Relaxed crystal structures

Cs2Cu3HfF12 (R-3m), relaxed in r2SCAN:
{"group": "R-3m", "cell": {"a": 7.13, "c": 20.559}, "sites": [["Cs", "6c", 0, 0, 0.3957], ["Cu", "9d", 0.5, 0, 0.5], ["Hf", "3a", 0, 0, 0], ["F", "18h", 0.1299, 0.8701, 0.1806], ["F", "18h", 0.1347, 0.8653, 0.9458]]}

Cs2KCr3F12 (R-3m), relaxed in r2SCAN:
{"group": "R-3m", "cell": {"a": 7.354, "c": 18.841}, "sites": [["Cs", "6c", 0, 0, 0.3835], ["Cr", "9d", 0.5, 0, 0.5], ["K", "3a", 0, 0, 0], ["F", "18h", 0.1277, 0.8723, 0.1576], ["F", "18h", 0.1805, 0.8195, 0.9321]]}

Cs2Cu3SnF12 (R-3m), relaxed in r2SCAN:
{"group": "R-3m", "cell": {"a": 7.102, "c": 20.451}, "sites": [["Cs", "6c", 0, 0, 0.3934], ["Cu", "9d", 0.5, 0, 0.5], ["Sn", "3a", 0, 0, 0], ["F", "18h", 0.13, 0.87, 0.1826], ["F", "18h", 0.1335, 0.8665, 0.9462]]}

Cs2LiMn3F12 (R-3m), relaxed in r2SCAN:
{"group": "R-3m", "cell": {"a": 7.453, "c": 17.076}, "sites": [["Cs", "6c", 0, 0, 0.3708], ["Mn", "9d", 0.5, 0, 0.5], ["Li", "3a", 0, 0, 0], ["F", "18h", 0.129, 0.871, 0.1918], ["F", "18h", 0.1297, 0.8703, 0.9352]]}

Cs2Ag3HfF12 (R-3m), relaxed in r2SCAN:
{"group": "R-3m", "cell": {"a": 7.454, "c": 21.586}, "sites": [["Cs", "6c", 0, 0, 0.3853], ["Ag", "9d", 0.5, 0, 0.5], ["Hf", "3a", 0, 0, 0], ["F", "18h", 0.1368, 0.8632, 0.1962], ["F", "18h", 0.1285, 0.8715, 0.9482]]}

Cs2KFe3F12 (C2/m), relaxed in r2SCAN:
{"group": "C2/m", "cell": {"a": 12.971, "b": 7.513, "c": 7.343, "beta": 122.62}, "sites": [["Cs", "4i", 0.3705, 0, 0.1514], ["K", "2a", 0, 0, 0], ["Fe", "2c", 0, 0, 0.5], ["Fe", "4f", 0.25, 0.25, 0.5], ["F", "4i", 0.1184, 0, 0.794], ["F", "4i", 0.3018, 0, 0.539], ["F", "8j", 0.0872, 0.1878, 0.4446], ["F", "8j", 0.1844, 0.2296, 0.2026]]}

Cs2NaCu3F12 (C2), relaxed in r2SCAN:
{"group": "C2", "cell": {"a": 12.465, "b": 7.228, "c": 7.491, "beta": 125.71}, "sites": [["Cs", "4c", 0.1118, 0, 0.8625], ["Na", "2a", 0, 0.5014, 0], ["Cu", "2b", 0, 0.4992, 0.5], ["Cu", "4c", 0.2494, 0.2511, 0.5], ["F", "4c", 0.0832, 0.5008, 0.8009], ["F", "4c", 0.1161, 0.3017, 0.5449], ["F", "4c", 0.118, 0.6874, 0.5403], ["F", "4c", 0.1255, 0.2482, 0.1997], ["F", "4c", 0.1256, 0.7543, 0.1996], ["F", "4c", 0.2124, 0.9999, 0.5178]]}

Cs2LiCu3F12 (R-3m), relaxed in r2SCAN:
{"group": "R-3m", "cell": {"a": 7.147, "c": 17.589}, "sites": [["Cs", "6c", 0, 0, 0.3714], ["Cu", "9d", 0.5, 0, 0.5], ["Li", "3a", 0, 0, 0], ["F", "18h", 0.1288, 0.8712, 0.1859], ["F", "18h", 0.136, 0.864, 0.9359]]}

Cs2LiCo3F12 (R-3m), relaxed in r2SCAN:
{"group": "R-3m", "cell": {"a": 7.345, "c": 17.244}, "sites": [["Cs", "6c", 0, 0, 0.3729], ["Co", "9d", 0.5, 0, 0.5], ["Li", "3a", 0, 0, 0], ["F", "18h", 0.1295, 0.8705, 0.1899], ["F", "18h", 0.1307, 0.8693, 0.9353]]}

CsCuF4 (I4/mcm), no spin, relaxed in r2SCAN:
{"group": "I4/mcm", "cell": {"a": 6.204, "c": 12.258}, "sites": [["Cs", "4a", 0, 0, 0.25], ["Cu", "4d", 0, 0.5, 0], ["F", "16l", 0.1415, 0.6415, 0.1005]]}
